Relaxed structures: amorphous Zn63Sn22In15 oxide

A learned potential made each cell by melting and quenching, and DFT then relaxed it at 0 K.

A cell of the glass, with its volume free (In6O54Sn9Zn27), relaxed in r2SCAN+rVV10:
96
Lattice="10.7143 0 0 0 10.7143 0 0 0 10.7143" pbc="T T T"
Sn 2.118 5.178 0.05
O 6.045 4.26 0.25
Zn 7.36 8.769 0.21
O 8.702 3.712 0.382
O 10.334 1.176 0.48
Zn 5.12 5.885 0.744
Zn 10.445 9.963 0.675
O 1.12 7.028 0.842
O 1.707 9.976 0.774
O 9.3 6.323 0.949
O 7.189 1.492 1.01
O 0.868 3.95 1.134
O 4.495 10.569 1.194
O 2.639 1.702 1.533
O 3.38 5.064 1.605
Zn 6.916 3.379 1.742
Zn 8.925 1.329 1.948
Sn 9.766 4.545 1.877
Zn 3.813 3.253 1.955
O 6.736 9.372 2.004
Sn 5.959 0.622 2.325
Sn 2.865 10.36 2.397
In 10.514 7.482 2.491
O 5.491 6.419 2.591
O 9.981 9.656 2.644
In 1.175 2.468 2.819
Zn 5.327 8.325 2.83
O 3.351 8.432 2.796
O 5.339 2.542 2.866
O 9.886 2.722 2.977
O 7.99 4.393 3.027
Zn 3.49 6.383 3.031
Zn 8.145 9.115 3.298
O 0.014 5.542 3.415
O 7.611 0.713 3.481
O 8.583 7.254 3.646
O 1.478 0.441 3.665
Zn 7.056 5.983 3.65
O 4.4 0.249 3.87
O 2.653 3.325 3.959
Zn 4.079 2.118 4.521
O 0.575 8.206 4.514
Zn 8.879 3.473 4.612
Sn 0.02 10.18 4.672
O 5.823 8.384 4.769
O 3.337 6.135 4.925
In 9.884 6.542 5.235
O 8.788 9.696 5.157
O 9.819 1.441 5.323
Sn 7.898 0.768 5.429
Zn 2.16 4.57 5.371
O 6.397 5.462 5.463
Zn 4.619 9.771 5.451
Zn 2.101 7.533 5.566
O 7.369 2.637 5.724
Zn 4.974 6.807 5.665
Zn 7.272 8.606 6.074
Zn 5.81 3.794 6.212
O 9.208 4.653 6.186
O 0.976 5.978 6.251
O 4.293 2.665 6.376
O 3.207 8.89 6.391
O 0.731 10.547 6.518
O 6.443 10.49 6.459
O 8.659 7.486 6.654
O 1.664 3.275 6.912
Zn 0.323 1.671 6.973
In 7.514 5.945 7.339
O 5.749 7.291 7.443
Zn 8.22 3.048 7.512
In 0.097 4.659 7.688
In 1.964 9.682 7.9
O 6.639 4.19 8.027
Sn 3.196 2.559 8.105
O 10.032 2.777 8.238
Zn 6.513 0.329 8.326
O 2.019 1.015 8.756
O 4.837 1.602 8.938
O 7.644 1.721 8.876
O 8.959 5.9 8.926
O 0.864 8.434 9.124
Sn 5.055 7.873 9.181
O 0.833 5.63 9.335
O 3.555 9.255 9.263
Zn 6.173 2.951 9.574
O 6.154 9.595 9.551
O 3.025 3.707 9.706
Sn 10.252 7.132 9.93
Zn 4.469 0.082 10.044
Zn 9.214 2.193 9.971
O 3.663 6.729 10.216
Zn 7.739 5.366 10.424
O 6.47 7.037 10.396
Zn 1.563 1.245 10.644
Zn 2.31 8.304 10.588
O 9.228 8.776 10.557

A cell of the glass, with its volume free (In6O57Sn10Zn28), relaxed in r2SCAN+rVV10:
101
Lattice="10.7512 0 0 0 10.7512 0 0 0 10.7512" pbc="T T T"
Zn 4.903 8.367 0.021
O 5.67 6.353 0.2
Zn 0.662 10.415 0.162
Zn 3.731 0.846 0.444
O 3.005 4.744 0.366
Zn 6.592 2.185 0.547
Zn 10.294 7.714 0.554
O 0.332 3.285 0.703
In 7.942 9.77 0.661
Sn 9.421 4.501 0.868
O 0.358 5.986 0.88
O 8.26 2.877 1.007
O 8.14 6.024 0.97
O 4.8 2.46 1.053
O 3.42 7.909 1.396
In 1.112 1.861 1.96
O 6.767 8.402 2.04
O 9.539 8.856 1.965
Zn 3.485 3.998 2.083
Zn 6.369 6.238 2.078
O 1.284 10.473 2.072
O 4.55 10.548 2.092
O 7.436 0.415 2.205
Zn 8.567 1.988 2.725
Zn 4.693 1.631 2.845
O 9.749 4.498 2.836
Zn 0.491 5.913 2.829
O 4.807 5.304 2.939
Zn 3.265 6.589 2.878
In 2.944 9.436 2.936
O 2.852 2.299 2.981
O 2.113 5.001 3.223
Zn 8.519 7.769 3.249
Zn 10.515 10.065 3.214
Sn 6.21 9.901 3.292
O 10.341 1.415 3.454
O 1.875 7.791 3.739
O 7.395 6.191 3.876
O 4.814 8.673 4.18
O 10.093 6.71 4.31
O 5.698 0.956 4.366
O 8.113 3.025 4.393
Sn 8.891 4.981 4.602
O 7.509 8.917 4.659
Zn 4.634 4.683 4.752
O 2.884 10.604 4.79
Zn 2.787 1.751 4.936
Zn 6.164 7.39 4.926
Zn 1.62 4.442 5.033
O 10.688 9.499 5.063
O 10.529 3.959 5.394
Sn 10.088 2.036 5.512
O 3.245 3.507 5.525
Sn 0.833 7.607 5.494
O 8.538 0.776 5.559
Sn 6.865 1.976 5.614
O 5.854 3.669 5.95
Zn 4.103 9.453 5.852
Zn 8.875 9.568 5.888
O 5.027 6.259 6.002
O 1.151 1.535 6.135
O 1.813 5.984 6.152
Zn 1.413 10.311 6.152
O 8.261 5.002 6.534
O 2.521 8.551 6.686
O 10.385 7.73 7.1
O 5.423 9.852 7.185
Sn 6.332 5.173 7.262
Zn 3.512 3.409 7.436
In 3.249 6.612 7.509
O 6.707 1.644 7.573
O 9.714 2.241 7.701
O 8.534 9.785 7.774
O 3.629 1.523 7.875
O 6.772 6.987 7.993
Zn 6.845 8.863 8.021
Zn 8.95 3.987 8.109
O 1.03 10.338 8.133
O 4.48 4.892 8.222
Sn 5.227 0.56 8.527
In 1.458 1.544 8.474
O 1.797 3.514 8.494
Zn 10.512 6.441 8.481
Zn 10.206 9.083 8.641
In 8.469 0.903 8.699
Zn 2.583 9.274 8.81
O 7.248 4.628 9.053
O 1.622 6.189 9.074
O 3.748 7.718 9.217
O 10.015 4.734 9.547
O 9.244 7.5 9.653
O 4.099 10.261 9.847
Sn 7.412 6.625 9.899
O 6.72 0.756 9.976
Sn 1.287 4.512 10.134
Zn 4.529 5.158 10.106
O 6.762 8.674 10.055
O 0.964 8.668 10.212
O 9.529 10.672 10.292
O 1.866 1.221 10.651
Zn 2.318 7.277 10.654

A cell of the glass, with its volume free (In6O54Sn9Zn27), relaxed in r2SCAN+rVV10:
96
Lattice="10.6816 0 0 0 10.6816 0 0 0 10.6816" pbc="T T T"
Zn 4.1 8.247 0.157
O 8.198 10.261 0.316
Sn 7.741 3.746 0.445
O 4.138 6.221 0.403
O 1.022 6.735 0.383
O 0.361 1.401 0.517
O 3.017 1.864 0.586
O 5.841 3.211 0.861
O 5.913 8.347 0.859
O 5.34 0.551 1.032
Zn 9.742 6.498 1.009
O 2.875 9.546 0.956
Zn 5.94 6.409 1.281
Zn 9.503 0.631 1.44
Zn 2.497 5.827 1.367
Sn 1.469 2.812 1.565
Zn 1.17 8.526 1.578
O 8.234 2.116 1.719
O 8.772 4.89 1.713
Zn 6.79 9.86 1.792
Zn 6.308 1.845 2.313
In 3.785 0.081 2.365
O 2.462 4.259 2.498
O 10.264 7.513 2.661
O 0.046 10.265 2.667
O 2.473 7.238 2.752
O 2.521 1.535 3.146
O 0.029 2.778 3.057
O 5.651 6.445 3.225
O 7.84 8.801 3.183
Zn 8.673 3.421 3.259
O 5.844 0.134 3.372
O 6.651 2.908 3.846
Zn 0.985 6.684 3.784
Zn 3.965 7.311 3.937
Sn 9.747 9.045 3.983
Zn 3.017 3.271 4.141
O 3.666 9.412 4.061
In 0.716 1.031 4.194
Zn 5.876 4.604 4.172
Sn 7.277 7.24 4.307
O 7.688 5.391 4.676
Zn 0.054 3.781 4.922
O 9.702 0.085 5.132
O 0.647 8.275 5.063
Sn 5.32 10.011 5.074
O 4.156 4.476 5.172
O 9.028 3.035 5.267
O 0.677 5.527 5.265
O 1.548 2.644 5.405
Zn 7.323 1.953 5.481
O 5.913 8.09 5.496
O 8.692 8.083 5.619
Zn 2.386 9.028 5.622
O 3.312 7.232 5.906
O 1.678 0.106 6.093
O 6.751 0.194 6.174
Zn 2.419 5.505 6.285
O 4.237 1.848 6.38
Zn 8.191 4.459 6.388
In 10.373 6.941 6.622
O 6.674 3.344 6.749
O 4.28 9.64 6.788
Sn 4.786 3.768 7.04
Zn 7.664 9.268 6.979
Sn 2.322 1.799 7.117
In 10.473 10.524 7.08
Sn 4.734 7.701 7.373
O 2.663 3.84 7.494
O 8.956 5.73 7.534
Zn 5.061 0.52 7.655
O 5.057 5.743 7.73
O 1.327 6.112 7.928
O 0.117 8.593 7.853
O 0.614 1.476 8.24
O 6.601 8.131 8.261
O 8.75 10.333 8.253
O 3.294 0.944 8.784
Zn 7.87 6.364 8.916
Zn 1.708 4.606 9.018
O 3.528 8.112 8.968
O 4.729 3.47 9.06
O 6.069 0.897 9.156
In 1.479 7.712 9.25
Zn 7.917 0.948 9.473
Zn 10.465 2.57 9.647
O 8.574 2.799 9.576
Zn 4.963 5.254 9.674
Zn 9.586 9.177 9.674
Zn 7.112 8.682 10.093
In 1.926 0.296 10.22
O 8.792 7.5 10.234
Sn 4.788 1.919 10.299
O 6.854 5.471 10.357
O 0.66 9.365 10.37
O 0.959 3.89 10.538
